Relaxed structures from a DFT study of the fcc Ir(111) / 6.9 B atoms per nm² / fcc Ir(111) junction

They can include metastable forms and reference structures, such as a clean host or a free molecule. Learned potentials proposed many of the starting structures, and made any amorphous part.

The stack (4 B and 90 Ir atoms), relaxed in r2SCAN under constraints:
94
Lattice="8.1564 0 0 -4.0782 7.0637 0 0 0 34" pbc="T T F"
Ir 0 1.57 6.5
Ir 2.719 1.57 6.5
Ir 5.438 1.57 6.5
Ir -1.359 3.924 6.5
Ir 1.359 3.924 6.5
Ir 4.078 3.924 6.5
Ir -2.719 6.279 6.5
Ir 0 6.279 6.5
Ir 2.719 6.279 6.5
Ir 1.359 0.785 8.72
Ir 4.078 0.785 8.72
Ir 6.797 0.785 8.72
Ir 0 3.139 8.72
Ir 2.719 3.139 8.72
Ir 5.438 3.139 8.72
Ir -1.359 5.494 8.72
Ir 1.359 5.494 8.72
Ir 4.078 5.494 8.72
Ir -1.356 2.354 10.922
Ir 1.356 2.355 10.915
Ir 4.078 2.357 10.896
Ir 0 4.705 10.921
Ir 2.716 4.709 10.927
Ir 5.434 4.709 10.93
Ir -1.366 7.06 10.897
Ir 1.362 7.06 10.926
Ir 4.075 7.063 10.927
Ir 2.732 1.56 13.102
Ir 5.428 1.572 13.116
Ir 4.076 3.905 13.137
Ir -2.704 6.284 13.136
Ir -0.011 6.281 13.116
Ir 2.71 6.281 13.149
Ir -0.001 1.582 13.156
Ir -1.351 3.916 13.168
Ir 1.343 3.913 13.156
Ir 1.377 0.824 15.371
Ir 4.035 0.808 15.363
Ir 6.81 0.799 15.375
Ir -0.007 3.142 15.446
Ir 2.688 3.101 15.372
Ir 5.447 3.188 15.379
Ir -1.401 5.459 15.38
Ir 1.352 5.472 15.374
Ir 4.097 5.48 15.374
B 0.058 0.026 16.777
B 5.424 1.628 16.777
B 2.723 4.644 16.777
B -0.06 6.258 16.777
Ir -0.007 3.142 18.109
Ir 1.377 0.824 18.184
Ir 4.036 0.808 18.191
Ir 6.811 0.799 18.18
Ir 2.689 3.101 18.183
Ir 5.448 3.188 18.175
Ir -1.4 5.459 18.175
Ir 1.353 5.472 18.181
Ir 4.097 5.48 18.18
Ir -0.001 1.583 20.399
Ir 5.429 1.572 20.438
Ir -1.35 3.916 20.386
Ir 1.343 3.913 20.398
Ir 4.077 3.905 20.418
Ir -2.704 6.284 20.419
Ir -0.011 6.281 20.438
Ir 2.71 6.281 20.406
Ir 2.733 1.56 20.452
Ir -1.356 2.354 22.633
Ir 1.356 2.355 22.64
Ir 0 4.705 22.634
Ir 2.716 4.709 22.628
Ir 5.434 4.709 22.624
Ir 1.362 7.061 22.628
Ir 4.075 7.063 22.628
Ir 4.078 2.357 22.658
Ir -1.366 7.06 22.658
Ir 1.359 0.785 24.835
Ir 4.078 0.785 24.835
Ir 6.797 0.785 24.835
Ir 0 3.14 24.835
Ir 2.719 3.14 24.835
Ir 5.438 3.14 24.835
Ir -1.359 5.494 24.835
Ir 1.359 5.494 24.835
Ir 4.078 5.494 24.835
Ir 0 1.57 27.055
Ir 2.719 1.57 27.055
Ir 5.438 1.57 27.055
Ir -1.359 3.925 27.055
Ir 1.359 3.925 27.055
Ir 4.078 3.925 27.055
Ir -2.719 6.279 27.055
Ir 0 6.279 27.055
Ir 2.719 6.279 27.055

The stack (4 B and 90 Ir atoms), relaxed in r2SCAN under constraints:
94
Lattice="8.1564 0 0 -4.0782 7.0637 0 0 0 34" pbc="T T F"
Ir 0 1.57 6.5
Ir 2.719 1.57 6.5
Ir 5.438 1.57 6.5
Ir -1.359 3.924 6.5
Ir 1.359 3.924 6.5
Ir 4.078 3.924 6.5
Ir -2.719 6.279 6.5
Ir 0 6.279 6.5
Ir 2.719 6.279 6.5
Ir 1.359 0.785 8.72
Ir 4.078 0.785 8.72
Ir 6.797 0.785 8.72
Ir 0 3.139 8.72
Ir 2.719 3.139 8.72
Ir 5.438 3.139 8.72
Ir -1.359 5.494 8.72
Ir 1.359 5.494 8.72
Ir 4.078 5.494 8.72
Ir -0.001 0.002 10.897
Ir 5.436 0.001 10.921
Ir -1.36 2.357 10.924
Ir 1.356 2.355 10.928
Ir 4.079 2.352 10.928
Ir -2.714 4.707 10.921
Ir -0.002 4.707 10.919
Ir 2.716 4.708 10.897
Ir -1.357 7.061 10.921
Ir 0.002 1.557 13.138
Ir 2.718 1.566 13.139
Ir -1.365 3.93 13.145
Ir 1.374 3.93 13.135
Ir 4.07 3.928 13.118
Ir -2.726 6.283 13.137
Ir 2.731 6.267 13.109
Ir 5.429 1.565 13.158
Ir -0.003 6.282 13.152
Ir 6.786 0.744 15.376
Ir 1.326 0.751 15.381
Ir 4.111 0.755 15.389
Ir 0.024 3.138 15.375
Ir 5.449 3.135 15.374
Ir 2.695 3.15 15.372
Ir -1.38 5.522 15.385
Ir 1.38 5.516 15.373
Ir 4.082 5.552 15.37
B 2.71 1.515 16.778
B 6.813 2.298 16.778
B 4.074 3.988 16.778
B 0.008 4.767 16.778
Ir 1.326 0.749 18.175
Ir 6.785 0.743 18.18
Ir 4.111 0.753 18.166
Ir 0.024 3.137 18.181
Ir 2.695 3.149 18.185
Ir 5.448 3.134 18.182
Ir -1.381 5.52 18.171
Ir 1.38 5.514 18.183
Ir 4.081 5.551 18.187
Ir 0 1.556 20.418
Ir 2.716 1.565 20.417
Ir 5.427 1.563 20.398
Ir -1.367 3.929 20.411
Ir 1.372 3.928 20.421
Ir 4.069 3.926 20.438
Ir -2.728 6.281 20.419
Ir -0.005 6.281 20.404
Ir 2.729 6.266 20.448
Ir 5.433 -0.001 22.635
Ir 1.353 2.354 22.628
Ir 4.076 2.35 22.628
Ir 6.793 2.356 22.632
Ir -2.717 4.706 22.635
Ir -0.005 4.706 22.638
Ir -1.359 7.06 22.635
Ir 8.153 0.001 22.659
Ir 2.713 4.707 22.66
Ir 1.355 0.784 24.836
Ir 4.074 0.784 24.836
Ir 6.793 0.784 24.836
Ir -0.004 3.138 24.836
Ir 2.715 3.138 24.836
Ir 5.433 3.138 24.836
Ir -1.364 5.493 24.836
Ir 1.355 5.493 24.836
Ir 4.074 5.493 24.836
Ir -0.004 1.569 27.056
Ir 2.715 1.569 27.056
Ir 5.433 1.569 27.056
Ir -1.364 3.923 27.056
Ir 1.355 3.923 27.056
Ir 4.074 3.923 27.056
Ir -2.723 6.278 27.056
Ir -0.004 6.278 27.056
Ir 2.715 6.278 27.056

The stack (4 B and 90 Ir atoms), relaxed in r2SCAN under constraints:
94
Lattice="8.1564 0 0 -4.0782 7.0637 0 0 0 34" pbc="T T F"
Ir 0 1.57 6.5
Ir 2.719 1.57 6.5
Ir 5.438 1.57 6.5
Ir -1.359 3.924 6.5
Ir 1.359 3.924 6.5
Ir 4.078 3.924 6.5
Ir -2.719 6.279 6.5
Ir 0 6.279 6.5
Ir 2.719 6.279 6.5
Ir 1.359 0.785 8.72
Ir 4.078 0.785 8.72
Ir 6.797 0.785 8.72
Ir 0 3.139 8.72
Ir 2.719 3.139 8.72
Ir 5.438 3.139 8.72
Ir -1.359 5.494 8.72
Ir 1.359 5.494 8.72
Ir 4.078 5.494 8.72
Ir 1.357 2.354 10.9
Ir 4.08 2.355 10.899
Ir 6.797 2.351 10.928
Ir 0.001 4.71 10.928
Ir 2.718 4.713 10.924
Ir 5.435 4.71 10.928
Ir -1.36 7.061 10.9
Ir 1.363 7.06 10.924
Ir 4.073 7.06 10.924
Ir 0.007 1.577 13.143
Ir 2.718 1.568 13.09
Ir 5.429 1.577 13.143
Ir -1.361 3.923 13.137
Ir 1.354 3.912 13.143
Ir 4.081 3.912 13.143
Ir -2.708 6.28 13.143
Ir -0.013 6.279 13.143
Ir 2.718 6.278 13.143
Ir 1.389 0.801 15.37
Ir 4.05 0.801 15.371
Ir 6.798 0.817 15.388
Ir 0.039 3.117 15.375
Ir 2.72 3.105 15.371
Ir 5.399 3.116 15.375
Ir -1.358 5.536 15.375
Ir 1.331 5.476 15.387
Ir 4.107 5.477 15.388
B -1.359 3.922 16.732
B 0.058 0.031 16.806
B 5.386 0.03 16.806
B 2.72 4.646 16.806
Ir 1.412 0.812 18.182
Ir 4.03 0.811 18.18
Ir 6.799 0.824 18.189
Ir 0.013 3.13 18.162
Ir 2.72 3.081 18.18
Ir 5.427 3.13 18.162
Ir -1.358 5.506 18.163
Ir 1.324 5.471 18.188
Ir 4.116 5.472 18.189
Ir 2.723 0.001 20.418
Ir -1.356 2.354 20.404
Ir 1.366 2.352 20.417
Ir 4.079 2.352 20.417
Ir -2.714 4.707 20.404
Ir 0.002 4.707 20.405
Ir 2.722 4.709 20.424
Ir -4.075 7.062 20.425
Ir 1.364 7.062 20.424
Ir 0.002 1.571 22.632
Ir 5.442 1.57 22.631
Ir -1.356 3.922 22.645
Ir 1.359 3.923 22.631
Ir 4.084 3.922 22.631
Ir -2.713 6.274 22.632
Ir 0.002 6.273 22.631
Ir 2.723 6.277 22.627
Ir 2.723 1.568 22.651
Ir 1.362 0.782 24.832
Ir 4.081 0.782 24.832
Ir 6.8 0.782 24.832
Ir 0.003 3.136 24.832
Ir 2.721 3.136 24.832
Ir 5.44 3.136 24.832
Ir -1.357 5.491 24.832
Ir 1.362 5.491 24.832
Ir 4.081 5.491 24.832
Ir -1.357 2.352 27.052
Ir 1.362 2.352 27.052
Ir 4.081 2.352 27.052
Ir -2.716 4.706 27.052
Ir 0.003 4.706 27.052
Ir 2.721 4.706 27.052
Ir -4.076 7.061 27.052
Ir -1.357 7.061 27.052
Ir 1.362 7.061 27.052

The stack (4 B and 87 Ir atoms), relaxed in r2SCAN under constraints:
91
Lattice="8.1564 0 0 -4.0782 7.0637 0 0 0 34" pbc="T T F"
Ir 0 1.57 6.5
Ir 2.719 1.57 6.5
Ir 5.438 1.57 6.5
Ir -1.359 3.924 6.5
Ir 1.359 3.924 6.5
Ir 4.078 3.924 6.5
Ir -2.719 6.279 6.5
Ir 0 6.279 6.5
Ir 2.719 6.279 6.5
Ir 1.359 0.785 8.72
Ir 4.078 0.785 8.72
Ir 6.797 0.785 8.72
Ir 0 3.139 8.72
Ir 2.719 3.139 8.72
Ir 5.438 3.139 8.72
Ir -1.359 5.494 8.72
Ir 1.359 5.494 8.72
Ir 4.078 5.494 8.72
Ir 4.087 2.346 10.914
Ir -1.355 2.351 10.925
Ir 1.365 2.354 10.914
Ir -2.715 4.704 10.902
Ir 0.002 4.705 10.933
Ir 2.721 4.7 10.913
Ir -4.075 7.06 10.917
Ir -1.356 7.059 10.902
Ir 1.362 7.057 10.925
Ir -0.048 1.593 13.125
Ir 5.413 1.581 13.149
Ir -1.366 3.924 13.127
Ir -0.007 6.28 13.126
Ir 2.672 6.301 13.126
Ir 2.693 1.593 13.169
Ir 1.326 3.94 13.158
Ir 4.041 3.932 13.169
Ir -2.759 6.299 13.158
B 2.028 0.424 14.933
B 4.721 5.088 14.933
Ir -1.349 5.484 15.342
Ir 8.088 0.034 15.352
Ir 4.139 0.782 15.354
Ir 1.262 2.434 15.357
Ir 5.467 3.081 15.353
Ir 2.597 4.746 15.357
B -0.724 2.722 15.895
B 1.356 6.324 15.894
Ir -0.01 1.56 17.576
Ir 2.7 1.592 17.561
Ir 5.382 1.596 17.572
Ir 1.352 3.923 17.586
Ir 4.045 3.921 17.561
Ir -1.372 3.95 17.557
Ir -2.745 6.288 17.594
Ir -0.035 6.267 17.556
Ir 2.717 6.285 17.576
Ir 2.674 0.019 19.803
Ir 5.41 0.01 19.794
Ir 8.119 0.017 19.807
Ir 1.327 2.373 19.799
Ir 4.054 2.362 19.772
Ir 6.769 2.363 19.794
Ir -0.036 4.723 19.771
Ir 2.683 4.72 19.799
Ir 5.392 4.727 19.803
Ir 1.331 0.8 22.023
Ir 4.053 0.795 22.007
Ir 6.765 0.798 22.026
Ir 2.697 3.148 22.011
Ir 5.412 3.149 22.007
Ir -0.028 3.154 22.028
Ir -1.388 5.506 22.007
Ir 1.328 5.503 22.028
Ir 4.046 5.505 22.024
Ir -0.027 1.582 24.216
Ir 2.691 1.582 24.216
Ir 5.41 1.582 24.216
Ir -1.387 3.937 24.216
Ir 1.332 3.937 24.216
Ir 4.051 3.937 24.216
Ir -2.746 6.291 24.216
Ir -0.027 6.291 24.216
Ir 2.691 6.291 24.216
Ir 2.691 0.012 26.436
Ir 5.41 0.012 26.436
Ir 8.129 0.012 26.436
Ir 1.332 2.367 26.436
Ir 4.051 2.367 26.436
Ir 6.77 2.367 26.436
Ir -0.027 4.721 26.436
Ir 2.691 4.721 26.436
Ir 5.41 4.721 26.436

The stack (4 B and 89 Ir atoms), relaxed in r2SCAN under constraints:
93
Lattice="8.1564 0 0 -4.0782 7.0637 0 0 0 34" pbc="T T F"
Ir 0 1.57 6.5
Ir 2.719 1.57 6.5
Ir 5.438 1.57 6.5
Ir -1.359 3.924 6.5
Ir 1.359 3.924 6.5
Ir 4.078 3.924 6.5
Ir -2.719 6.279 6.5
Ir 0 6.279 6.5
Ir 2.719 6.279 6.5
Ir 1.359 0.785 8.72
Ir 4.078 0.785 8.72
Ir 6.797 0.785 8.72
Ir 0 3.139 8.72
Ir 2.719 3.139 8.72
Ir 5.438 3.139 8.72
Ir -1.359 5.494 8.72
Ir 1.359 5.494 8.72
Ir 4.078 5.494 8.72
Ir 2.716 0.003 10.914
Ir 5.434 0.005 10.928
Ir 8.152 0.002 10.916
Ir -1.359 2.356 10.909
Ir 1.357 2.359 10.91
Ir 4.073 2.357 10.909
Ir -2.722 4.716 10.91
Ir -0.008 4.709 10.919
Ir 2.72 4.708 10.918
Ir 0.022 1.555 13.135
Ir 2.687 1.555 13.136
Ir -1.377 3.908 13.147
Ir 1.354 3.902 13.145
Ir 4.084 3.907 13.145
Ir -0.029 6.288 13.13
Ir 2.738 6.289 13.13
Ir 5.433 1.583 13.16
Ir -2.723 6.313 13.162
Ir 4.05 0.812 15.33
Ir 6.816 0.814 15.331
Ir 0.007 3.174 15.339
Ir 2.702 3.176 15.338
Ir -1.426 5.463 15.328
Ir 1.354 5.458 15.323
Ir 4.135 5.461 15.327
Ir 5.431 3.139 15.394
B 0.148 1.561 16.624
B 2.562 1.561 16.623
B -0.065 6.252 16.702
B 2.772 6.253 16.7
Ir 5.433 3.137 18.014
Ir 1.356 0.763 18.086
Ir 4.084 0.824 18.083
Ir 6.785 0.822 18.082
Ir -0.008 3.166 18.073
Ir 2.72 3.166 18.072
Ir 1.354 5.45 18.095
Ir -1.426 5.452 18.079
Ir 4.134 5.455 18.079
Ir -0.005 1.559 20.344
Ir 2.712 1.56 20.343
Ir 5.431 1.566 20.282
Ir -1.372 3.903 20.293
Ir 1.353 3.904 20.29
Ir 4.077 3.904 20.293
Ir -2.726 6.265 20.315
Ir -0.01 6.27 20.319
Ir 2.715 6.271 20.32
Ir 1.355 2.345 22.54
Ir 4.074 2.344 22.536
Ir 6.792 2.342 22.537
Ir -0.007 4.697 22.526
Ir 2.716 4.697 22.526
Ir 5.432 4.688 22.545
Ir 4.073 7.05 22.532
Ir -1.366 7.05 22.533
Ir 1.353 7.053 22.522
Ir 1.356 0.776 24.729
Ir 4.074 0.776 24.729
Ir 6.793 0.776 24.729
Ir -0.004 3.131 24.729
Ir 2.715 3.131 24.729
Ir 5.434 3.131 24.729
Ir -1.363 5.486 24.729
Ir 1.356 5.486 24.729
Ir 4.074 5.486 24.729
Ir -0.004 1.561 26.949
Ir 2.715 1.561 26.949
Ir 5.434 1.561 26.949
Ir -1.363 3.916 26.949
Ir 1.356 3.916 26.949
Ir 4.074 3.916 26.949
Ir -2.723 6.27 26.949
Ir -0.004 6.27 26.949
Ir 2.715 6.27 26.949

The stack (4 B and 88 Ir atoms), relaxed in r2SCAN under constraints:
92
Lattice="8.1564 0 0 -4.0782 7.0637 0 0 0 34" pbc="T T F"
Ir 0 1.57 6.5
Ir 2.719 1.57 6.5
Ir 5.438 1.57 6.5
Ir -1.359 3.924 6.5
Ir 1.359 3.924 6.5
Ir 4.078 3.924 6.5
Ir -2.719 6.279 6.5
Ir 0 6.279 6.5
Ir 2.719 6.279 6.5
Ir 1.359 0.785 8.72
Ir 4.078 0.785 8.72
Ir 6.797 0.785 8.72
Ir 0 3.139 8.72
Ir 2.719 3.139 8.72
Ir 5.438 3.139 8.72
Ir -1.359 5.494 8.72
Ir 1.359 5.494 8.72
Ir 4.078 5.494 8.72
Ir 2.713 0.001 10.921
Ir 1.36 2.351 10.945
Ir 4.07 2.354 10.917
Ir 6.795 2.355 10.907
Ir -0.005 4.723 10.917
Ir 2.712 4.705 10.92
Ir 5.435 4.712 10.916
Ir -4.077 7.063 10.913
Ir 1.357 7.059 10.919
Ir 0.003 1.566 13.145
Ir 5.437 1.573 13.137
Ir -1.342 3.942 13.122
Ir 1.355 3.929 13.138
Ir 4.067 3.93 13.128
Ir 2.72 6.264 13.138
Ir 2.714 1.577 13.171
Ir -2.722 6.276 13.176
Ir 0 6.28 13.164
Ir 6.812 0.752 15.283
Ir 5.478 3.15 15.26
Ir 4.07 0.748 15.381
Ir 1.346 0.792 15.435
Ir 0.016 3.144 15.363
Ir 2.722 3.11 15.448
Ir -1.33 5.486 15.407
Ir 1.357 5.481 15.387
Ir 4.058 5.509 15.403
B 4.122 3.125 16.974
Ir 5.716 1.727 17.431
Ir 8.002 0.058 17.633
Ir 1.309 2.339 17.639
Ir -0.016 4.68 17.606
Ir 2.681 4.743 17.648
Ir -1.471 7.007 17.565
Ir 5.421 4.567 17.671
B -0.717 2.71 18.205
B 1.743 6.734 18.24
B 4.18 0.883 18.452
Ir 0.087 6.27 19.807
Ir 0.08 1.558 19.924
Ir 2.752 1.553 19.89
Ir -1.311 3.944 19.907
Ir 1.429 3.896 19.919
Ir -2.679 6.249 19.904
Ir 2.828 6.241 19.947
Ir 4.131 3.918 19.966
Ir 5.504 1.594 20.057
Ir 4.116 2.349 22.174
Ir -1.289 2.359 22.19
Ir 1.406 2.358 22.19
Ir -2.671 4.703 22.185
Ir 0.057 4.698 22.173
Ir 2.759 4.692 22.181
Ir 1.411 7.049 22.189
Ir -4.027 7.059 22.184
Ir -1.304 7.053 22.163
Ir 1.412 0.777 24.367
Ir 4.131 0.777 24.367
Ir 6.85 0.777 24.367
Ir 0.053 3.131 24.367
Ir 2.772 3.131 24.367
Ir 5.491 3.131 24.367
Ir -1.306 5.486 24.367
Ir 1.412 5.486 24.367
Ir 4.131 5.486 24.367
Ir 0.053 1.561 26.587
Ir 2.772 1.561 26.587
Ir 5.491 1.561 26.587
Ir -1.306 3.916 26.587
Ir 1.412 3.916 26.587
Ir 4.131 3.916 26.587
Ir -2.666 6.271 26.587
Ir 0.053 6.271 26.587
Ir 2.772 6.271 26.587

One of the parted halves (2 B and 45 Ir atoms), relaxed in r2SCAN with the first 18 atoms held:
47
Lattice="8.1564 0 0 -4.0782 7.0637 0 0 0 34" pbc="T T F"
Ir 0 1.57 6.5
Ir 2.719 1.57 6.5
Ir 5.438 1.57 6.5
Ir -1.359 3.924 6.5
Ir 1.359 3.924 6.5
Ir 4.078 3.924 6.5
Ir -2.719 6.279 6.5
Ir 0 6.279 6.5
Ir 2.719 6.279 6.5
Ir 1.359 0.785 8.72
Ir 4.078 0.785 8.72
Ir 6.797 0.785 8.72
Ir 0 3.139 8.72
Ir 2.719 3.139 8.72
Ir 5.438 3.139 8.72
Ir -1.359 5.494 8.72
Ir 1.359 5.494 8.72
Ir 4.078 5.494 8.72
Ir 8.152 0.001 10.928
Ir 1.357 2.355 10.927
Ir 4.075 2.358 10.921
Ir 6.794 2.355 10.928
Ir -0.003 4.719 10.921
Ir 2.718 4.708 10.921
Ir 5.433 4.709 10.921
Ir -1.354 7.06 10.92
Ir 1.347 7.059 10.919
Ir -0.005 1.571 13.118
Ir 2.71 1.586 13.144
Ir 5.438 1.583 13.144
Ir -1.374 3.918 13.144
Ir 1.366 3.916 13.144
Ir 4.073 3.925 13.141
Ir -2.735 6.277 13.143
Ir -0.006 6.28 13.137
Ir 2.728 6.279 13.144
Ir 4.071 0.753 15.312
Ir -1.339 5.512 15.312
Ir 1.323 5.512 15.313
Ir 1.426 0.745 15.385
Ir 6.713 0.742 15.384
Ir 2.661 3.112 15.365
Ir 5.479 3.113 15.365
Ir -0.006 3.225 15.385
Ir 4.073 5.551 15.365
B -0.01 1.571 16.524
B 4.071 3.926 16.526

One of the parted halves (2 B and 45 Ir atoms), relaxed in r2SCAN with the first 18 atoms held:
47
Lattice="8.1564 0 0 -4.0782 7.0637 0 0 0 34" pbc="T T F"
Ir 1.359 0.785 24.812
Ir 4.078 0.785 24.812
Ir 6.797 0.785 24.812
Ir 0 3.139 24.812
Ir 2.719 3.139 24.812
Ir 5.438 3.139 24.812
Ir -1.359 5.494 24.812
Ir 1.359 5.494 24.812
Ir 4.078 5.494 24.812
Ir 0 1.57 27.032
Ir 2.719 1.57 27.032
Ir 5.438 1.57 27.032
Ir -1.359 3.924 27.032
Ir 1.359 3.924 27.032
Ir 4.078 3.924 27.032
Ir -2.719 6.279 27.032
Ir 0 6.279 27.032
Ir 2.719 6.279 27.032
B 5.435 1.564 17.007
B 1.357 3.921 17.007
Ir 4 0.738 18.148
Ir 6.869 0.74 18.147
Ir 5.437 3.22 18.147
Ir 1.357 0.748 18.221
Ir -0.053 3.107 18.167
Ir 2.766 3.109 18.169
Ir -1.391 5.508 18.221
Ir 1.358 5.547 18.168
Ir 4.105 5.507 18.222
Ir -0.005 1.583 20.388
Ir 2.724 1.58 20.389
Ir 5.437 1.568 20.415
Ir -1.349 3.912 20.389
Ir 1.358 3.922 20.392
Ir 4.069 3.915 20.39
Ir -2.719 6.277 20.396
Ir 0.013 6.276 20.389
Ir 2.707 6.273 20.39
Ir -1.36 2.354 22.605
Ir 1.358 2.356 22.612
Ir 4.078 2.353 22.605
Ir -2.719 4.718 22.613
Ir 0.002 4.706 22.612
Ir 2.716 4.707 22.612
Ir -4.07 7.058 22.613
Ir -1.369 7.058 22.613
Ir 1.358 7.063 22.605

One of the parted halves (2 B and 45 Ir atoms), relaxed in r2SCAN with the first 18 atoms held:
47
Lattice="8.1564 0 0 -4.0782 7.0637 0 0 0 34" pbc="T T F"
Ir 0 1.57 6.5
Ir 2.719 1.57 6.5
Ir 5.438 1.57 6.5
Ir -1.359 3.924 6.5
Ir 1.359 3.924 6.5
Ir 4.078 3.924 6.5
Ir -2.719 6.279 6.5
Ir 0 6.279 6.5
Ir 2.719 6.279 6.5
Ir 1.359 0.785 8.72
Ir 4.078 0.785 8.72
Ir 6.797 0.785 8.72
Ir 0 3.139 8.72
Ir 2.719 3.139 8.72
Ir 5.438 3.139 8.72
Ir -1.359 5.494 8.72
Ir 1.359 5.494 8.72
Ir 4.078 5.494 8.72
Ir -0.001 0.008 10.92
Ir -1.353 2.349 10.92
Ir 1.349 2.348 10.919
Ir 4.076 2.354 10.928
Ir -0.002 4.711 10.921
Ir 2.717 4.707 10.928
Ir 5.437 4.709 10.927
Ir -1.359 7.061 10.921
Ir 1.356 7.061 10.921
Ir -0.003 1.568 13.137
Ir 2.73 1.567 13.144
Ir 5.424 1.564 13.143
Ir -1.366 3.937 13.144
Ir 1.363 3.935 13.144
Ir 4.076 3.923 13.118
Ir -2.711 6.267 13.144
Ir -0.003 6.277 13.141
Ir 2.707 6.269 13.143
Ir 1.325 0.799 15.312
Ir 6.82 0.799 15.311
Ir -0.005 3.103 15.312
Ir 4.074 0.838 15.364
Ir 2.637 3.092 15.385
Ir 5.506 3.095 15.386
Ir -1.415 5.462 15.365
Ir 1.403 5.464 15.364
Ir 4.074 5.575 15.386
B 4.07 3.919 16.526
B -0.006 6.275 16.526

One of the parted halves (2 B and 45 Ir atoms), relaxed in r2SCAN with the first 18 atoms held:
47
Lattice="8.1564 0 0 -4.0782 7.0637 0 0 0 34" pbc="T T F"
Ir 1.359 0.785 24.812
Ir 4.078 0.785 24.812
Ir 6.797 0.785 24.812
Ir 0 3.139 24.812
Ir 2.719 3.139 24.812
Ir 5.438 3.139 24.812
Ir -1.359 5.494 24.812
Ir 1.359 5.494 24.812
Ir 4.078 5.494 24.812
Ir 0 1.57 27.032
Ir 2.719 1.57 27.032
Ir 5.438 1.57 27.032
Ir -1.359 3.924 27.032
Ir 1.359 3.924 27.032
Ir 4.078 3.924 27.032
Ir -2.719 6.279 27.032
Ir 0 6.279 27.032
Ir 2.719 6.279 27.032
B 5.432 1.568 17.007
B -2.728 6.276 17.007
Ir 1.354 0.868 18.147
Ir 3.995 5.448 18.147
Ir -1.293 5.451 18.147
Ir 4.021 0.754 18.167
Ir 6.839 0.757 18.168
Ir 0.021 3.154 18.222
Ir 2.682 3.155 18.221
Ir 5.432 3.194 18.168
Ir 1.352 5.459 18.221
Ir -0.014 1.561 20.389
Ir 2.725 1.558 20.388
Ir 5.432 1.569 20.392
Ir -1.375 3.92 20.389
Ir 1.355 3.924 20.396
Ir 4.087 3.923 20.388
Ir -2.723 6.278 20.414
Ir -0.009 6.293 20.388
Ir 2.72 6.291 20.389
Ir 2.717 0 22.605
Ir 5.434 0.002 22.612
Ir 1.357 2.364 22.613
Ir 4.078 2.352 22.612
Ir 6.792 2.353 22.612
Ir 0.006 4.704 22.613
Ir 2.707 4.703 22.613
Ir 5.434 4.709 22.605
Ir 4.075 7.062 22.605

One of the parted halves (1 B and 45 Ir atoms), relaxed in r2SCAN with the first 18 atoms held:
46
Lattice="8.1564 0 0 -4.0782 7.0637 0 0 0 34" pbc="T T F"
Ir 0 1.57 6.5
Ir 2.719 1.57 6.5
Ir 5.438 1.57 6.5
Ir -1.359 3.924 6.5
Ir 1.359 3.924 6.5
Ir 4.078 3.924 6.5
Ir -2.719 6.279 6.5
Ir 0 6.279 6.5
Ir 2.719 6.279 6.5
Ir 1.359 0.785 8.72
Ir 4.078 0.785 8.72
Ir 6.797 0.785 8.72
Ir 0 3.139 8.72
Ir 2.719 3.139 8.72
Ir 5.438 3.139 8.72
Ir -1.359 5.494 8.72
Ir 1.359 5.494 8.72
Ir 4.078 5.494 8.72
Ir 8.154 0.002 10.928
Ir 1.355 2.352 10.927
Ir 4.075 2.35 10.928
Ir 6.798 2.352 10.927
Ir -2.717 4.711 10.928
Ir -0.003 4.713 10.921
Ir 2.713 4.709 10.928
Ir -1.357 7.06 10.921
Ir 1.354 7.061 10.921
Ir -0.004 1.568 13.138
Ir 2.723 1.58 13.147
Ir 5.427 1.578 13.145
Ir -1.374 3.926 13.146
Ir 1.37 3.924 13.147
Ir 4.075 3.923 13.127
Ir -2.725 6.266 13.145
Ir -0.004 6.277 13.147
Ir 2.72 6.266 13.145
Ir 4.073 0.748 15.309
Ir 1.358 0.778 15.322
Ir 6.783 0.777 15.322
Ir -0.007 3.142 15.322
Ir -1.339 5.506 15.308
Ir 1.325 5.508 15.309
Ir 2.634 3.091 15.378
Ir 5.508 3.093 15.376
Ir 4.073 5.578 15.375
B 4.07 3.921 16.503

One of the parted halves (3 B and 45 Ir atoms), relaxed in r2SCAN with the first 18 atoms held:
48
Lattice="8.1564 0 0 -4.0782 7.0637 0 0 0 34" pbc="T T F"
Ir 1.359 0.785 24.812
Ir 4.078 0.785 24.812
Ir 6.797 0.785 24.812
Ir 0 3.139 24.812
Ir 2.719 3.139 24.812
Ir 5.438 3.139 24.812
Ir -1.359 5.494 24.812
Ir 1.359 5.494 24.812
Ir 4.078 5.494 24.812
Ir 0 1.57 27.032
Ir 2.719 1.57 27.032
Ir 5.438 1.57 27.032
Ir -1.359 3.924 27.032
Ir 1.359 3.924 27.032
Ir 4.078 3.924 27.032
Ir -2.719 6.279 27.032
Ir 0 6.279 27.032
Ir 2.719 6.279 27.032
B 5.43 1.566 16.988
B 1.352 3.92 16.989
B -2.726 6.274 16.988
Ir 1.356 0.835 18.162
Ir 4.024 0.754 18.162
Ir 6.839 0.757 18.162
Ir -0.054 3.108 18.162
Ir 2.76 3.112 18.162
Ir 5.434 3.189 18.161
Ir -1.318 5.466 18.162
Ir 1.356 5.544 18.162
Ir 4.024 5.463 18.162
Ir -0.003 1.57 20.393
Ir 2.717 1.567 20.393
Ir 5.433 1.567 20.4
Ir -1.361 3.922 20.393
Ir 1.355 3.922 20.4
Ir 4.075 3.924 20.393
Ir -2.723 6.276 20.4
Ir -0.003 6.279 20.393
Ir 2.717 6.277 20.393
Ir 5.435 0.008 22.613
Ir 4.083 2.349 22.613
Ir 6.786 2.348 22.615
Ir 1.356 2.362 22.613
Ir -2.721 4.717 22.613
Ir 0.005 4.703 22.613
Ir 2.708 4.703 22.615
Ir -4.073 7.058 22.613
Ir -1.37 7.058 22.615
